Relaxed structures from a DFT study of the etch step *HfF3 + HF(g) → *HfF3-F + H (on 1 O) (HF splitting its H-F bond; once the site has reacted with 3 HF) on bare amorphous HfO2

They can include metastable forms and reference structures, such as a clean host or a free molecule. Learned potentials proposed many of the starting structures, and made any amorphous part.

A slab (F4H10Hf28O59), relaxed in r2SCAN+rVV10 with the first 49 atoms held:
101
Lattice="11.0452 0 0 -0.3012 10.8186 0 0 0 27.5" pbc="T T F"
H 3.936 6.808 6
O 4.147 7.473 6.655
H 0.503 1.544 7.021
H 2.618 3.776 7.005
O 1.034 0.885 7.479
O 1.971 3.436 7.627
H 6.892 8.544 7.691
O 1.544 9.102 7.869
O 9.528 8.735 8.066
Hf 3.057 7.979 8.209
H 4.377 10.627 8.22
O 2.018 6.307 8.3
O 4.565 9.685 8.312
O 6.901 8.257 8.61
Hf -0.088 9.996 8.559
O 10.165 4.413 8.75
Hf 2.333 1.742 8.914
O 4.261 1.958 8.916
Hf 1.026 4.792 8.981
H 6.879 6.044 8.958
O 9.872 0.572 9.287
O 6.962 5.309 9.578
O 7.571 2.533 9.751
Hf 8.725 8.243 9.782
O 1.72 0.124 9.932
Hf 5.617 9.168 10.042
O 1.548 3.061 10.13
Hf 8.717 4.309 10.109
O 3.958 7.954 10.117
Hf 5.618 2.347 10.356
O 9.403 6.454 10.389
O 10.53 9.066 10.431
O 5.564 0.263 10.567
Hf 8.797 1.012 10.78
O 7.66 9.826 10.836
O 0.983 5.385 10.872
O 5.046 4.194 10.951
O 6.887 7.56 10.973
O 9.74 2.813 11.215
Hf 6.206 5.764 11.69
O 1.466 8.172 11.661
Hf 0.733 10.249 11.7
Hf -0.152 6.857 11.828
Hf 0.517 3.438 11.92
O 7.726 4.499 11.956
O 4.279 2.079 12.061
O 6.846 1.814 12.203
Hf 3.387 7.977 12.179
O 5.192 9.052 12.168
O 9.898 0.16 12.313
O 4.161 6.143 12.347
O 0.942 1.462 12.354
O 2.818 10.218 12.537
Hf 5.165 0.305 12.631
O 10.358 5.035 12.678
Hf 7.386 8.728 12.743
Hf 3.95 3.934 12.789
O 9.405 8.057 12.837
O 2.029 4.05 13.156
O 6.722 6.926 13.428
Hf 7.432 3.132 13.639
O 6.655 10.434 13.603
O 5.752 4.449 13.682
O 0.465 9.849 13.713
O 0.515 6.877 13.897
Hf 10.751 1.039 14.023
O 3.077 8.197 14.189
O 8.734 1.664 14.398
O 0.005 3.064 14.358
O 4.418 0.405 14.502
H 4.397 6.453 14.482
O 8.393 4.735 14.592
Hf 10.435 5.033 14.694
Hf 2.328 10.142 14.698
O 3.799 3.085 14.754
Hf 10.231 8.563 14.775
O 7.981 8.673 14.92
O 1.576 1.084 15.026
O 3.873 5.921 15.098
O 6.274 2.508 15.209
Hf 7.646 6.521 15.164
Hf 1.972 6.892 15.269
Hf 7.676 10.781 15.268
O 9.706 10.45 15.444
Hf 1.937 3.069 15.516
O 9.635 6.774 15.632
O 1.198 5.071 15.69
Hf 5.129 4.304 15.842
O 1.056 8.555 15.89
Hf 4.992 1.19 16.256
O 6.354 5.791 16.368
O 6.61 0.134 16.638
O 3.365 10.206 16.567
F 9.916 4.138 16.682
F 3.099 1.858 16.947
F 3.341 4.364 16.91
H 10.72 3.549 17.005
F 0.707 2.854 17.169
H 2.809 10.13 17.349
O 5.36 2.939 17.46
H 4.655 3.116 18.096

A slab (F4H10Hf28O59), relaxed in r2SCAN+rVV10 with the first 49 atoms held:
101
Lattice="11.0452 0 0 -0.3012 10.8186 0 0 0 27.5" pbc="T T F"
H 3.936 6.808 6
O 4.147 7.473 6.655
H 0.503 1.544 7.021
H 2.618 3.776 7.005
O 1.034 0.885 7.479
O 1.971 3.436 7.627
H 6.892 8.544 7.691
O 1.544 9.102 7.869
O 9.528 8.735 8.066
Hf 3.057 7.979 8.209
H 4.377 10.627 8.22
O 2.018 6.307 8.3
O 4.565 9.685 8.312
O 6.901 8.257 8.61
Hf -0.088 9.996 8.559
O 10.165 4.413 8.75
Hf 2.333 1.742 8.914
O 4.261 1.958 8.916
Hf 1.026 4.792 8.981
H 6.879 6.044 8.958
O 9.872 0.572 9.287
O 6.962 5.309 9.578
O 7.571 2.533 9.751
Hf 8.725 8.243 9.782
O 1.72 0.124 9.932
Hf 5.617 9.168 10.042
O 1.548 3.061 10.13
Hf 8.717 4.309 10.109
O 3.958 7.954 10.117
Hf 5.618 2.347 10.356
O 9.403 6.454 10.389
O 10.53 9.066 10.431
O 5.564 0.263 10.567
Hf 8.797 1.012 10.78
O 7.66 9.826 10.836
O 0.983 5.385 10.872
O 5.046 4.194 10.951
O 6.887 7.56 10.973
O 9.74 2.813 11.215
Hf 6.206 5.764 11.69
O 1.466 8.172 11.661
Hf 0.733 10.249 11.7
Hf -0.152 6.857 11.828
Hf 0.517 3.438 11.92
O 7.726 4.499 11.956
O 4.279 2.079 12.061
O 6.846 1.814 12.203
Hf 3.387 7.977 12.179
O 5.192 9.052 12.168
O 9.984 0.165 12.238
O 1.004 1.483 12.37
O 4.218 6.142 12.411
O 2.814 10.184 12.538
O 10.31 5.027 12.638
Hf 5.208 0.316 12.653
Hf 3.936 3.92 12.808
O 9.397 8.07 12.826
Hf 7.373 8.711 12.801
O 2.05 4.201 13.007
O 6.759 6.849 13.433
Hf 7.442 3.127 13.616
O 6.692 10.443 13.649
O 0.432 9.838 13.716
O 5.725 4.353 13.878
O 0.487 6.838 13.883
Hf 10.776 1.04 13.982
O 8.858 1.796 14.201
O 3.002 8.154 14.198
O 0.101 3.09 14.355
O 4.361 0.36 14.493
Hf 10.458 5.029 14.603
O 8.453 4.643 14.714
Hf 2.285 10.114 14.679
O 3.688 3.129 14.832
H 4.344 6.648 14.799
Hf 10.125 8.584 14.769
O 7.952 8.573 14.93
O 1.558 1.056 15.085
O 6.446 2.018 15.085
Hf 7.649 6.489 15.197
Hf 7.884 0.311 15.325
O 3.817 6.048 15.348
Hf 1.865 6.907 15.318
O 9.572 10.487 15.321
O 9.653 6.726 15.63
Hf 1.832 2.996 15.752
O 1.125 5.047 15.771
Hf 4.985 4.394 15.897
O 0.96 8.559 15.906
Hf 4.953 1.073 16.263
O 6.338 5.763 16.406
O 3.287 10.163 16.567
O 6.19 10.793 16.696
F 9.027 1.66 17.007
H 9.947 1.994 17.033
F 3.058 1.817 17.08
F 0.301 2.602 17.058
F 3.242 4.316 17.051
O 5.405 2.906 17.329
H 2.709 10.121 17.335
H 4.798 3.035 18.069

A slab (F4H10Hf28O59), relaxed in r2SCAN+rVV10 with the first 49 atoms held:
101
Lattice="11.0452 0 0 -0.3012 10.8186 0 0 0 27.5" pbc="T T F"
H 3.936 6.808 6
O 4.147 7.473 6.655
H 0.503 1.544 7.021
H 2.618 3.776 7.005
O 1.034 0.885 7.479
O 1.971 3.436 7.627
H 6.892 8.544 7.691
O 1.544 9.102 7.869
O 9.528 8.735 8.066
Hf 3.057 7.979 8.209
H 4.377 10.627 8.22
O 2.018 6.307 8.3
O 4.565 9.685 8.312
O 6.901 8.257 8.61
Hf -0.088 9.996 8.559
O 10.165 4.413 8.75
Hf 2.333 1.742 8.914
O 4.261 1.958 8.916
Hf 1.026 4.792 8.981
H 6.879 6.044 8.958
O 9.872 0.572 9.287
O 6.962 5.309 9.578
O 7.571 2.533 9.751
Hf 8.725 8.243 9.782
O 1.72 0.124 9.932
Hf 5.617 9.168 10.042
O 1.548 3.061 10.13
Hf 8.717 4.309 10.109
O 3.958 7.954 10.117
Hf 5.618 2.347 10.356
O 9.403 6.454 10.389
O 10.53 9.066 10.431
O 5.564 0.263 10.567
Hf 8.797 1.012 10.78
O 7.66 9.826 10.836
O 0.983 5.385 10.872
O 5.046 4.194 10.951
O 6.887 7.56 10.973
O 9.74 2.813 11.215
Hf 6.206 5.764 11.69
O 1.466 8.172 11.661
Hf 0.733 10.249 11.7
Hf -0.152 6.857 11.828
Hf 0.517 3.438 11.92
O 7.726 4.499 11.956
O 4.279 2.079 12.061
O 6.846 1.814 12.203
Hf 3.387 7.977 12.179
O 5.192 9.052 12.168
O 9.927 0.166 12.304
O 0.958 1.485 12.401
O 4.18 6.151 12.364
O 2.822 10.223 12.545
Hf 5.155 0.308 12.64
O 10.33 5.026 12.652
Hf 7.385 8.713 12.746
Hf 3.919 3.944 12.796
O 9.413 8.05 12.839
O 2.001 4.178 13.046
O 6.753 6.898 13.431
Hf 7.413 3.118 13.648
O 6.656 10.415 13.612
O 5.749 4.432 13.705
O 0.471 9.842 13.717
O 0.53 6.856 13.887
Hf 10.764 1.036 14.048
O 3.058 8.193 14.186
O 8.735 1.647 14.404
O 4.411 0.427 14.518
O 0.021 3.065 14.488
Hf 10.491 5.046 14.617
H 4.439 6.531 14.635
O 8.47 4.644 14.679
Hf 2.336 10.145 14.713
O 3.688 3.175 14.758
Hf 10.243 8.545 14.78
O 7.995 8.635 14.929
O 1.544 1.053 15.106
O 6.23 2.465 15.203
O 3.895 5.975 15.207
Hf 7.665 6.464 15.164
Hf 1.98 6.882 15.293
Hf 7.699 10.746 15.269
O 9.718 10.426 15.444
O 9.659 6.727 15.627
Hf 1.887 3.031 15.721
O 1.164 5.077 15.739
Hf 5.088 4.261 15.868
O 1.048 8.536 15.898
Hf 5.047 1.121 16.302
O 6.38 5.725 16.358
O 3.428 10.109 16.551
O 6.672 0.083 16.67
F 3.158 1.742 16.932
F 3.32 4.33 16.955
H 2.914 9.986 17.355
F 0.998 2.915 17.469
O 5.343 2.891 17.473
H 4.662 3.023 18.156
H 2.201 2.912 18.721
F 2.9 2.908 19.354

A slab (F3H9Hf28O59), relaxed in r2SCAN+rVV10 with the first 49 atoms held:
99
Lattice="11.0452 0 0 -0.3012 10.8186 0 0 0 27.5" pbc="T T F"
H 3.936 6.808 6
O 4.147 7.473 6.655
H 0.503 1.544 7.021
H 2.618 3.776 7.005
O 1.034 0.885 7.479
O 1.971 3.436 7.627
H 6.892 8.544 7.691
O 1.544 9.102 7.869
O 9.528 8.735 8.066
Hf 3.057 7.979 8.209
H 4.377 10.627 8.22
O 2.018 6.307 8.3
O 4.565 9.685 8.312
O 6.901 8.257 8.61
Hf -0.088 9.996 8.559
O 10.165 4.413 8.75
Hf 2.333 1.742 8.914
O 4.261 1.958 8.916
Hf 1.026 4.792 8.981
H 6.879 6.044 8.958
O 9.872 0.572 9.287
O 6.962 5.309 9.578
O 7.571 2.533 9.751
Hf 8.725 8.243 9.782
O 1.72 0.124 9.932
Hf 5.617 9.168 10.042
O 1.548 3.061 10.13
Hf 8.717 4.309 10.109
O 3.958 7.954 10.117
Hf 5.618 2.347 10.356
O 9.403 6.454 10.389
O 10.53 9.066 10.431
O 5.564 0.263 10.567
Hf 8.797 1.012 10.78
O 7.66 9.826 10.836
O 0.983 5.385 10.872
O 5.046 4.194 10.951
O 6.887 7.56 10.973
O 9.74 2.813 11.215
Hf 6.206 5.764 11.69
O 1.466 8.172 11.661
Hf 0.733 10.249 11.7
Hf -0.152 6.857 11.828
Hf 0.517 3.438 11.92
O 7.726 4.499 11.956
O 4.279 2.079 12.061
O 6.846 1.814 12.203
Hf 3.387 7.977 12.179
O 5.192 9.052 12.168
O 9.958 0.178 12.273
O 0.987 1.491 12.396
O 4.216 6.141 12.415
O 2.808 10.198 12.527
Hf 5.171 0.314 12.643
O 10.329 5.022 12.658
Hf 3.942 3.919 12.825
O 9.403 8.066 12.829
Hf 7.382 8.703 12.762
O 2.05 4.178 13.01
O 6.762 6.863 13.427
Hf 7.451 3.106 13.629
O 6.667 10.427 13.572
O 0.434 9.858 13.724
O 5.758 4.361 13.874
O 0.496 6.858 13.886
Hf 10.788 1.054 14.035
O 3.013 8.178 14.19
O 8.855 1.766 14.3
O 4.361 0.357 14.497
O 0.095 3.093 14.456
Hf 10.48 5.043 14.626
O 8.464 4.655 14.716
Hf 2.289 10.13 14.707
O 3.731 3.161 14.837
H 4.374 6.687 14.815
Hf 10.148 8.603 14.777
O 7.948 8.64 14.91
O 6.438 1.966 15.031
O 1.561 1.06 15.138
Hf 7.871 0.161 15.235
Hf 7.663 6.499 15.181
Hf 1.89 6.93 15.318
O 3.844 6.084 15.355
O 9.595 10.494 15.393
O 9.653 6.758 15.631
Hf 1.862 3.019 15.802
O 1.163 5.088 15.761
Hf 5.008 4.418 15.899
O 0.973 8.582 15.906
Hf 5.011 1.073 16.253
O 6.365 5.799 16.401
O 3.339 10.132 16.563
O 6.266 10.785 16.697
F 3.201 1.801 17.066
F 3.312 4.339 17.068
O 5.514 2.922 17.294
F 0.748 2.822 17.353
H 2.789 10.09 17.352
H 4.95 3.04 18.07
